Relaxed structures: R3m KNO3(11-20) on P-3m1 CaMg2Sb2(0001)

3 cells of KNO3(11-20) on 4 of CaMg2Sb2(0001), with [0001] along [1-100]; the film is strained by −1.2% and −2.2% in the plane and +1.5% along its normal. The learned potential PET-MAD placed the film on the substrate, for up to three pairs of terminations. DFT then relaxed up to 6 Å on each side of the interface, with the rest of the substrate held and the rest of the film rigid, and the same atoms of each slab alone.

The interface (12 Ca, 21 K, 24 Mg, 21 N, 63 O and 24 Sb atoms), relaxed in r2SCAN+rVV10:
165
Lattice="0 8.0572 0 -9.3036 0 0 0 0 56" pbc="T T F"
Mg -6.981 1.347 7.614
Mg -2.329 1.347 7.614
Mg -4.655 5.376 7.614
Mg -0.003 5.376 7.614
Sb -4.653 2.689 8.208
Sb -0.001 2.689 8.208
Sb -6.979 6.717 8.208
Sb -2.327 6.717 8.208
Ca -9.3 0.002 10.165
Ca -4.648 0.002 10.165
Ca -6.974 4.031 10.165
Ca -2.322 4.031 10.165
Sb -6.978 1.343 11.992
Sb -2.326 1.343 11.992
Sb -4.652 5.371 11.992
Sb 0 5.371 11.992
Mg -4.652 2.686 12.919
Mg 0 2.686 12.919
Mg -6.978 6.714 12.919
Mg -2.326 6.714 12.919
Mg -6.978 1.343 14.897
Mg -2.326 1.343 14.897
Mg -4.652 5.371 14.897
Mg 0 5.371 14.897
Sb -4.652 2.686 15.825
Sb 0 2.686 15.825
Sb -6.978 6.714 15.825
Sb -2.326 6.714 15.825
Ca -4.652 0 17.677
Ca 0 0 17.677
Ca -6.978 4.029 17.677
Ca -2.326 4.029 17.677
Sb -6.978 1.343 19.53
Sb -2.326 1.343 19.53
Sb -4.652 5.371 19.53
Sb 0 5.371 19.53
Mg -4.652 2.686 20.457
Mg 0 2.686 20.457
Mg -6.978 6.714 20.457
Mg -2.326 6.714 20.457
Mg -6.978 1.343 22.435
Mg -2.326 1.343 22.435
Mg -4.652 5.371 22.435
Mg 0 5.371 22.435
Sb -2.325 6.714 23.344
Sb -9.29 2.687 23.363
Sb -4.66 2.689 23.358
Sb -6.979 6.686 23.362
Ca -2.326 4.109 25.201
Ca -9.248 8 25.166
Ca -4.727 7.985 25.203
Ca -6.942 4.002 25.294
Sb -2.409 1.35 26.655
Sb -6.924 1.308 27.169
Sb -9.295 5.215 27.293
Sb -4.532 5.415 27.349
Mg -0.128 2.393 27.717
Mg -2.15 6.92 27.818
Mg -4.539 2.66 27.939
Mg -6.997 6.651 27.973
O -0.534 1.407 29.626
O -1.882 7.729 29.752
O -3.818 2.587 29.926
O -6.842 6.87 30.044
N -1.299 0.646 30.298
K -7.388 1.5 30.712
O -5.598 3.468 30.826
K -1.224 4.12 30.769
N -4.392 3.181 30.889
K -4.28 6.76 30.871
O -8.735 6.391 31.019
N -7.494 6.425 31.049
O -1.494 0.898 31.507
O -3.703 3.52 31.885
O -6.848 6.073 32.057
O -5.273 0.798 32.426
O -8.38 3.343 32.463
O -2.163 6.065 32.551
O -7.185 0.68 33.453
N -5.936 0.732 33.497
K -2.833 1.51 33.645
N -8.989 3.382 33.559
O -0.936 3.45 33.58
K -5.886 4.132 33.589
N -2.801 6.089 33.629
O -4.053 6.165 33.618
K -9.048 6.787 33.691
O -5.343 0.765 34.599
O -8.343 3.398 34.634
O -2.186 6.086 34.722
O -0.637 0.841 35.257
O -3.738 3.526 35.257
O -6.839 6.212 35.257
O -2.464 0.519 36.356
N -1.239 0.718 36.357
K -7.468 1.427 36.358
O -5.565 3.205 36.356
N -4.34 3.403 36.357
K -1.266 4.113 36.358
O -8.666 5.891 36.356
N -7.442 6.089 36.357
K -4.367 6.799 36.358
O -0.638 0.841 37.457
O -3.74 3.527 37.457
O -6.841 6.212 37.457
O -5.289 0.841 38.016
O -8.39 3.526 38.016
O -2.188 6.212 38.016
O -7.116 0.519 39.115
N -5.891 0.718 39.115
K -2.817 1.427 39.116
O -0.913 3.205 39.115
N -8.992 3.403 39.115
K -5.918 4.113 39.116
O -4.014 5.891 39.115
N -2.79 6.089 39.115
K -9.019 6.799 39.116
O -5.29 0.841 40.216
O -8.392 3.527 40.216
O -2.189 6.212 40.216
O -0.637 0.841 40.775
O -3.738 3.526 40.775
O -6.839 6.212 40.775
O -2.464 0.519 41.873
N -1.239 0.718 41.874
K -7.468 1.427 41.875
O -5.565 3.205 41.873
N -4.34 3.403 41.874
K -1.266 4.113 41.875
O -8.666 5.891 41.873
N -7.442 6.089 41.874
K -4.367 6.799 41.875
O -0.638 0.841 42.975
O -3.74 3.527 42.975
O -6.841 6.212 42.975
O -5.276 0.727 43.576
O -8.377 3.413 43.576
O -2.175 6.098 43.576
N -5.899 0.732 44.66
O -7.149 0.759 44.666
K -2.803 1.473 44.656
N -9 3.417 44.66
O -0.947 3.445 44.666
K -5.904 4.159 44.656
O -4.048 6.131 44.666
N -2.798 6.103 44.66
K -9.005 6.844 44.656
O -5.27 0.764 45.742
O -8.371 3.45 45.742
O -2.169 6.136 45.742
O -0.589 0.778 46.327
O -3.69 3.463 46.327
O -6.792 6.149 46.327
O -2.457 0.749 47.424
N -1.25 1.048 47.363
K -7.405 1.548 47.409
O -5.558 3.435 47.424
N -4.351 3.734 47.363
K -1.203 4.233 47.409
O -8.659 6.121 47.424
N -7.452 6.42 47.363
K -4.304 6.919 47.409
O -0.697 1.656 48.307
O -3.798 4.342 48.307
O -6.899 7.028 48.307

The strained slab of R3m KNO3(11-20) alone (21 K, 21 N and 63 O atoms), relaxed in r2SCAN+rVV10:
105
Lattice="0 8.0572 0 -9.3036 0 0 0 0 32" pbc="T T F"
O -0.652 1.594 6.834
O -3.753 4.28 6.835
O -6.854 6.965 6.834
O -2.417 0.69 7.721
K -7.365 1.472 7.717
O -5.519 3.376 7.721
K -1.163 4.157 7.717
O -8.62 6.062 7.721
K -4.264 6.843 7.717
N -1.205 0.981 7.778
N -4.306 3.667 7.778
N -7.407 6.353 7.778
O -0.537 0.693 8.807
O -3.638 3.379 8.807
O -6.739 6.065 8.808
O -5.229 0.689 9.381
O -8.331 3.375 9.381
O -2.128 6.061 9.381
O -7.114 0.682 10.456
N -5.861 0.655 10.464
K -2.758 1.37 10.467
N -8.963 3.341 10.464
O -0.912 3.367 10.456
K -5.859 4.055 10.467
N -2.76 6.027 10.464
O -4.013 6.053 10.456
K -8.96 6.741 10.467
O -5.239 0.645 11.551
O -8.34 3.33 11.551
O -2.137 6.016 11.551
O -0.599 0.754 12.143
O -3.7 3.44 12.143
O -6.801 6.126 12.143
O -2.426 0.433 13.242
N -1.201 0.631 13.242
K -7.43 1.341 13.243
O -5.527 3.119 13.242
N -4.302 3.317 13.242
K -1.228 4.027 13.243
O -8.628 5.804 13.242
N -7.404 6.003 13.242
K -4.329 6.713 13.243
O -0.6 0.755 14.343
O -3.702 3.44 14.343
O -6.803 6.126 14.343
O -5.251 0.754 14.902
O -8.352 3.44 14.902
O -2.15 6.126 14.902
O -7.077 0.433 16
N -5.853 0.631 16.001
K -2.779 1.341 16.002
O -0.875 3.119 16
N -8.954 3.317 16.001
K -5.88 4.027 16.002
O -3.976 5.804 16
N -2.752 6.003 16.001
K -8.981 6.713 16.002
O -5.252 0.755 17.102
O -8.353 3.44 17.102
O -2.151 6.126 17.102
O -0.599 0.754 17.66
O -3.7 3.44 17.66
O -6.801 6.126 17.66
O -2.426 0.433 18.759
N -1.201 0.631 18.76
K -7.43 1.341 18.76
O -5.527 3.119 18.759
N -4.302 3.317 18.76
K -1.228 4.027 18.76
O -8.628 5.804 18.759
N -7.404 6.003 18.76
K -4.329 6.713 18.76
O -0.6 0.755 19.86
O -3.702 3.44 19.86
O -6.803 6.126 19.86
O -5.238 0.64 20.462
O -8.339 3.326 20.462
O -2.137 6.012 20.462
N -5.861 0.645 21.545
K -2.764 1.387 21.541
N -8.962 3.331 21.545
K -5.866 4.072 21.541
N -2.759 6.017 21.545
K -8.967 6.758 21.541
O -7.111 0.673 21.551
O -0.909 3.359 21.551
O -4.01 6.044 21.551
O -5.232 0.678 22.628
O -8.333 3.364 22.628
O -2.131 6.05 22.628
O -0.551 0.691 23.212
O -3.652 3.377 23.212
O -6.753 6.063 23.212
N -1.211 0.962 24.249
N -4.313 3.648 24.249
N -7.414 6.334 24.249
O -2.419 0.663 24.31
K -7.367 1.461 24.295
O -5.52 3.349 24.31
K -1.165 4.147 24.295
O -8.621 6.034 24.31
K -4.266 6.833 24.295
O -0.659 1.57 25.193
O -3.76 4.256 25.193
O -6.861 6.941 25.193
